Relaxed crystal structures

Nb3S2 (I4/mmm), relaxed in r2SCAN+D4:
{"group": "I4/mmm", "cell": {"a": 3.339, "c": 15.741}, "sites": [["Nb", "2a", 0, 0, 0], ["Nb", "4e", 0, 0, 0.3957], ["S", "4e", 0, 0, 0.1665]]}

Y2N (R-3m), relaxed in r2SCAN+D4:
{"group": "R-3m", "cell": {"a": 3.511, "c": 17.689}, "sites": [["Y", "6c", 0, 0, 0.2586], ["N", "3a", 0, 0, 0]]}

Y2N (P-3m1), no spin, relaxed in r2SCAN+D4:
{"group": "P-3m1", "cell": {"a": 3.506, "c": 5.943}, "sites": [["Y", "2d", "1/3", "2/3", 0.2234], ["N", "1a", 0, 0, 0]]}

Y4N3 (R-3m), no spin, relaxed in r2SCAN+D4:
{"group": "R-3m", "cell": {"a": 3.474, "c": 34.711}, "sites": [["Y", "6c", 0, 0, 0.1185], ["Y", "6c", 0, 0, 0.2941], ["N", "3a", 0, 0, 0], ["N", "6c", 0, 0, 0.4165]]}
